Relaxed point defects in HfTaC2 (R-3m)

Each is one defect in a periodic cell, named by the atoms that it adds and removes. Nearby atoms may have rearranged, and its site needn't be the most stable one. Unless it was free, the lattice is the bulk crystal's, which may come from another functional.

One interstitial H atom (C26HHf13Ta13), relaxed in r2SCAN with the lattice free:
53
Lattice="-4.8222 -4.6401 5.2624 -6.4296 1.8561 -5.2624 -9.6443 -9.2803 -5.2624" pbc="T T T"
C -14.464 -6.489 -9.164
Ta -14.437 -8.338 -7.884
Ta -12.861 -5.558 -7.899
C -17.678 -10.205 -6.638
C -16.07 -7.426 -6.638
C -12.853 -7.423 -6.633
C -11.249 -4.64 -6.634
C -9.655 -1.864 -6.63
Hf -16.072 -9.28 -5.269
Hf -12.858 -9.284 -5.263
Hf -14.457 -6.507 -5.269
Hf -11.258 -6.485 -5.267
Hf -9.647 -3.724 -5.267
Hf -8.11 -0.974 -5.292
C -16.07 -11.135 -3.904
C -14.466 -8.35 -3.904
C -11.25 -8.346 -3.901
C -12.854 -5.569 -3.897
C -9.642 -5.564 -3.897
C -11.252 -2.786 -3.897
C -8.039 -2.787 -3.901
C -6.427 0.001 -3.842
Ta -14.471 -10.216 -2.636
Ta -11.274 -10.191 -2.622
Ta -16.061 -7.425 -2.636
Ta -12.854 -7.432 -2.639
Ta -9.642 -7.423 -2.643
Ta -11.249 -4.64 -2.627
Ta -8.029 -4.633 -2.639
Ta -9.643 -1.855 -2.643
Ta -6.43 -1.886 -2.622
C -14.465 -12.048 -1.367
C -12.859 -9.277 -1.371
C -11.25 -6.492 -1.364
C -8.021 -6.502 -1.367
C -9.645 -3.714 -1.364
C -6.428 -3.715 -1.371
C -4.822 -0.928 -1.375
Hf -14.466 -13.831 -0.03
Hf -12.85 -11.124 -0.006
Hf -11.245 -8.35 -0.001
Hf -9.564 -5.61 -0.03
Hf -6.414 -5.566 -0.004
Hf -8.038 -2.781 -0.001
Hf -4.834 -2.784 -0.006
H -11.249 -4.64 0.285
C -11.25 -10.21 1.358
C -9.636 -7.427 1.361
C -8.029 -4.641 1.361
C -3.218 -1.859 1.361
Ta -8.034 -6.496 2.619
Ta -6.436 -3.71 2.623
C -6.424 -5.569 3.899

One interstitial He atom (C32HeHf16Ta16), relaxed in r2SCAN with the lattice free:
65
Lattice="-6.4265 -3.7103 -5.2793 0 -7.4206 5.2793 -6.4265 3.7103 5.2793" pbc="T T T"
C -6.426 -5.575 -3.935
C -8.035 -2.787 -3.935
C -4.822 -2.79 -3.926
C -6.401 -3.702 -1.417
He -8.035 -4.646 -0.485
Hf -6.366 -5.609 0.008
Hf -4.82 -2.789 -0.015
Hf -8.035 -2.718 0.008
C -3.218 -1.864 1.344
C -9.645 -7.427 1.359
C -6.426 -7.427 1.359
C -3.215 -7.429 1.36
C -11.249 -4.649 1.359
C -4.822 -4.649 1.359
C -1.609 -4.646 1.354
C -9.64 -1.861 1.359
C -6.431 -1.861 1.359
C -8.035 0.921 1.36
C -4.823 0.92 1.354
C -8.035 -4.646 1.508
Ta -1.609 -0.935 2.502
Ta -6.411 -9.284 2.624
Ta -8.035 -6.493 2.646
Ta -4.813 -6.506 2.631
Ta -9.635 -3.722 2.646
Ta -6.436 -3.722 2.646
Ta -3.206 -3.733 2.624
Ta -11.241 -0.919 2.624
Ta -8.035 -0.925 2.631
Ta -4.83 -0.919 2.624
C -8.035 -8.357 3.904
C -4.825 -8.358 3.894
C -9.644 -5.574 3.906
C -6.427 -5.574 3.906
C -3.215 -5.57 3.894
C -11.25 -2.79 3.904
C -8.035 -2.788 3.906
C -4.821 -2.79 3.904
C -1.609 -2.822 3.863
C -9.645 -0.009 3.894
C -6.426 -0.009 3.894
C -3.243 0.008 3.863
Hf -3.219 -7.426 5.245
Hf -8.035 0.916 5.245
Hf -9.646 -7.42 5.27
Hf -6.425 -7.42 5.27
Hf -11.244 -4.653 5.27
Hf -4.827 -4.653 5.27
Hf -8.035 -4.646 5.279
Hf -1.609 -4.648 5.264
Hf -9.633 -1.863 5.27
Hf -6.438 -1.863 5.27
Hf -3.278 -1.899 5.287
Hf -4.824 0.921 5.264
C -6.429 -3.718 6.639
Ta -9.638 -5.571 7.904
Ta -6.433 -5.571 7.904
Ta -3.234 -5.574 7.903
Ta -8.035 -2.796 7.904
Ta -4.832 -2.796 7.911
Ta -6.439 -0.023 7.903
C -8.035 -4.646 9.168
C -4.82 -4.647 9.174
C -6.429 -1.86 9.174
Hf -6.426 -3.716 10.525

One interstitial O atom (C32Hf16OTa16), relaxed in r2SCAN with the lattice free:
65
Lattice="-6.4466 -3.722 -5.2822 0 -7.4439 5.2822 -6.4466 3.722 5.2822" pbc="T T T"
C -4.83 -2.791 -3.927
Ta -8.057 -4.654 -2.6
C -6.47 -3.738 -1.374
Hf -8.057 -8.349 -0.008
Hf -6.441 -5.588 0.008
Hf -11.257 -2.807 -0.008
Hf -8.057 -2.788 0.008
Hf -4.858 -2.807 -0.008
O -1.611 -0.932 0.685
C -8.057 -10 1.441
C -9.672 -7.43 1.371
C -6.442 -7.43 1.371
C -3.225 -7.444 1.353
C -11.269 -4.665 1.371
C -8.057 -4.654 1.367
C -4.846 -4.665 1.371
C -1.611 -4.659 1.356
C -12.687 -1.981 1.441
C -3.427 -1.981 1.441
C -9.654 -1.868 1.371
C -6.461 -1.868 1.371
C -8.057 0.925 1.353
C -4.838 0.931 1.356
Ta -9.647 -9.286 2.627
Ta -6.468 -9.286 2.627
Ta -8.057 -6.492 2.645
Ta -4.835 -6.515 2.634
Ta -12.863 -3.715 2.627
Ta -9.649 -3.735 2.645
Ta -6.466 -3.735 2.645
Ta -3.251 -3.715 2.627
Ta -11.274 -0.962 2.627
Ta -4.841 -0.962 2.627
Ta -8.057 -0.933 2.634
C -8.057 -8.359 3.917
C -4.837 -8.361 3.91
C -9.668 -5.584 3.91
C -6.447 -5.584 3.91
C -3.237 -5.59 3.91
C -11.266 -2.802 3.917
C -8.057 -2.795 3.91
C -4.849 -2.802 3.917
C -1.611 -2.765 3.908
C -9.657 -0.012 3.91
C -6.457 -0.012 3.91
C -3.198 -0.016 3.908
Hf -12.855 -7.424 5.266
Hf -9.66 -7.443 5.277
Hf -6.455 -7.443 5.277
Hf -3.259 -7.424 5.266
Hf -8.057 -4.654 5.267
Hf -11.273 -4.648 5.277
Hf -4.841 -4.648 5.277
Hf -9.671 -1.872 5.277
Hf -6.443 -1.872 5.277
Hf -3.227 -1.866 5.29
Hf -8.057 0.886 5.266
C -6.443 -3.722 6.635
Ta -9.657 -5.578 7.908
Ta -6.457 -5.578 7.908
Ta -8.057 -2.807 7.908
Ta -4.833 -2.793 7.916
C -8.057 -4.654 8.97
C -4.831 -4.639 9.192
C -6.431 -1.868 9.192

One interstitial B atom (BC32Hf16Ta16), relaxed in r2SCAN with the lattice free:
65
Lattice="-6.4617 -3.7307 -5.2447 -0.0431 -7.4335 5.2777 -6.4591 3.6794 5.2777" pbc="T T T"
C -8.101 -2.829 -3.859
C -6.421 -5.552 -3.715
B -6.172 -5.408 -2.13
C -4.98 -6.371 -1.444
C -6.41 -3.894 -1.444
Hf -6.503 -11.15 0.033
Hf -4.892 -8.365 0.031
Hf -3.26 -5.569 0.025
Hf -11.31 -2.824 0.033
Hf -8.092 -2.822 0.031
Hf -4.855 -2.806 0.025
Hf -1.629 -2.785 0.009
Hf -6.561 -5.633 0.162
C -9.623 -1.879 1.336
C -9.747 -7.472 1.409
C -6.509 -7.476 1.415
C -3.275 -7.414 1.359
C -11.362 -4.689 1.418
C -8.132 -4.666 1.415
C -4.896 -4.672 1.387
C -1.661 -4.666 1.364
C -6.461 -1.897 1.359
C -3.274 -1.872 1.364
C -8.04 0.922 1.374
C -4.856 0.911 1.381
Ta -10.921 -0.742 2.522
Ta -1.667 -6.531 2.648
Ta -0.116 -3.876 2.64
Ta -7.992 -0.946 2.647
Ta -4.892 -0.945 2.648
Ta -1.817 -0.93 2.64
Ta -6.51 -9.305 2.658
Ta -8.125 -6.536 2.684
Ta -4.886 -6.517 2.674
Ta -9.716 -3.752 2.658
Ta -6.49 -3.74 2.674
Ta -3.283 -3.74 2.669
C -8.095 -8.415 3.922
C -4.889 -8.385 3.917
C -9.737 -5.57 3.922
C -6.502 -5.599 3.928
C -3.286 -5.591 3.924
C -1.745 -2.852 3.95
C -8.108 -2.809 3.917
C -4.888 -2.817 3.924
C -6.456 -0.011 3.948
C -3.272 -0.008 3.929
C -9.615 0.013 3.952
Hf -9.68 -7.434 5.228
Hf -6.494 -7.457 5.284
Hf -3.294 -7.438 5.281
Hf -8.107 -4.662 5.284
Hf -4.898 -4.673 5.294
Hf -1.683 -4.672 5.297
Hf -6.491 -1.9 5.281
Hf -3.29 -1.888 5.297
C -11.3 -6.482 6.614
C -6.501 -3.749 6.658
Ta -6.491 -5.592 7.926
Ta -3.291 -5.585 7.912
Ta -9.677 -5.536 7.925
Ta -4.885 -2.824 7.912
C -8.099 -4.674 9.225
C -4.884 -4.665 9.2
C -6.504 -1.918 9.206

One interstitial N atom (C32Hf16NTa16), relaxed in r2SCAN with the lattice free:
65
Lattice="-6.4593 -3.7293 -5.2575 0 -7.4585 5.2575 -6.4593 3.7293 5.2575" pbc="T T T"
C -4.828 -2.795 -3.887
Ta -7.914 -4.763 -2.629
Ta -3.228 -1.845 -2.6
C -6.44 -3.761 -1.365
Hf -9.687 -5.627 0.029
Hf -6.434 -5.618 0.01
Hf -11.322 -2.796 0.029
Hf -8.052 -2.796 0.029
Hf -4.841 -2.825 -0.023
Hf -3.228 -0.01 0.158
C -7.915 -10.175 1.308
C -11.303 -4.672 1.349
C -8.071 -4.672 1.349
C -3.228 -2.057 1.308
C -9.687 -1.874 1.349
C -6.439 -7.462 1.37
C -3.228 -7.469 1.38
C -9.687 -7.433 1.36
C -4.839 -4.691 1.37
C -1.616 -4.691 1.37
C -12.885 -1.893 1.36
C -6.489 -1.893 1.36
C -8.087 0.934 1.37
N -3.228 -0.01 2.533
Ta -6.478 -9.345 2.585
Ta -9.687 -9.151 2.628
Ta -8.05 -6.507 2.627
Ta -6.472 -3.773 2.627
Ta -9.687 -3.739 2.639
Ta -3.228 -3.715 2.585
Ta -5.001 -1.034 2.628
Ta -11.266 -0.938 2.627
Ta -8.109 -0.938 2.627
Ta -4.816 -6.551 2.657
Ta -1.639 -6.551 2.657
C -8.082 -8.375 3.893
C -4.816 -8.386 3.918
C -1.639 -8.386 3.918
C -9.687 -5.591 3.892
C -6.47 -5.597 3.898
C -3.228 -5.635 3.918
C -11.29 -2.814 3.892
C -8.084 -2.814 3.892
C -4.87 -2.811 3.893
C -1.585 -2.811 3.893
C -9.687 -0.024 3.898
C -6.475 -0.032 3.893
C -3.228 -0.01 3.922
Hf -6.472 -7.458 5.234
Hf -4.859 -4.664 5.234
Hf -1.597 -4.664 5.234
Hf -8.074 0.904 5.234
Hf -9.687 -7.442 5.268
Hf -11.288 -4.664 5.265
Hf -8.086 -4.664 5.265
Hf -9.687 -1.89 5.265
Hf -6.481 -1.888 5.268
C -5 -6.445 6.565
C -6.476 -3.733 6.628
Ta -6.437 -5.616 7.842
Ta -4.865 -2.778 7.884
Ta -6.443 -0.044 7.884
C -4.832 -4.646 9.15
C -6.445 -1.868 9.155
Hf -6.443 -3.729 10.492

One interstitial F atom (C32FHf16Ta16), relaxed in r2SCAN with the lattice free:
65
Lattice="-6.4477 -3.7226 -5.2846 0 -7.4452 5.2846 -6.4477 3.7226 5.2846" pbc="T T T"
C -6.469 -5.58 -3.925
C -8.058 -2.829 -3.925
C -4.821 -2.795 -3.922
Ta -4.822 -4.63 -2.634
Ta -6.411 -1.878 -2.634
C -6.263 -3.627 -1.442
F -8.058 -4.663 -0.681
Hf -6.362 -5.643 0.04
Hf -4.812 -2.789 -0.002
Hf -8.058 -2.705 0.04
C -9.687 -7.454 1.368
C -6.428 -7.454 1.368
C -3.219 -7.457 1.368
C -11.289 -4.679 1.368
C -4.827 -4.679 1.368
C -1.61 -4.678 1.363
C -9.66 -1.857 1.368
C -6.456 -1.857 1.368
C -3.199 -1.858 1.36
C -8.058 0.924 1.368
C -4.847 0.928 1.363
C -8.058 -4.663 1.566
Ta -1.61 -0.941 2.511
Ta -4.826 -6.529 2.648
Ta -8.058 -0.931 2.648
Ta -8.058 -6.51 2.657
Ta -3.199 -3.76 2.651
Ta -0.021 -3.76 2.651
Ta -9.657 -3.74 2.657
Ta -6.459 -3.74 2.657
Ta -4.846 -0.908 2.651
Ta -3.257 1.845 2.651
C -1.61 -3.013 3.843
C -3.405 0.095 3.843
C -8.058 -8.38 3.926
C -4.825 -8.379 3.907
C -9.67 -5.594 3.923
C -6.445 -5.594 3.923
C -3.224 -5.605 3.907
C -11.276 -2.805 3.926
C -8.058 -2.801 3.923
C -4.84 -2.805 3.926
C -9.659 -0.006 3.907
C -6.457 -0.006 3.907
Hf -3.228 -7.452 5.26
Hf -9.673 -7.439 5.286
Hf -6.443 -7.439 5.286
Hf -11.27 -4.674 5.286
Hf -8.058 -4.663 5.293
Hf -4.846 -4.674 5.286
Hf -1.61 -4.689 5.283
Hf -9.655 -1.877 5.286
Hf -6.461 -1.877 5.286
Hf -3.306 -1.92 5.325
Hf -8.058 0.913 5.26
Hf -4.856 0.933 5.283
C -6.449 -3.734 6.653
Ta -9.651 -5.583 7.917
Ta -6.465 -5.583 7.917
Ta -8.058 -2.824 7.917
Ta -4.842 -2.807 7.932
C -8.058 -4.663 9.192
C -4.843 -4.656 9.192
C -6.444 -1.883 9.192
Hf -6.44 -3.729 10.545
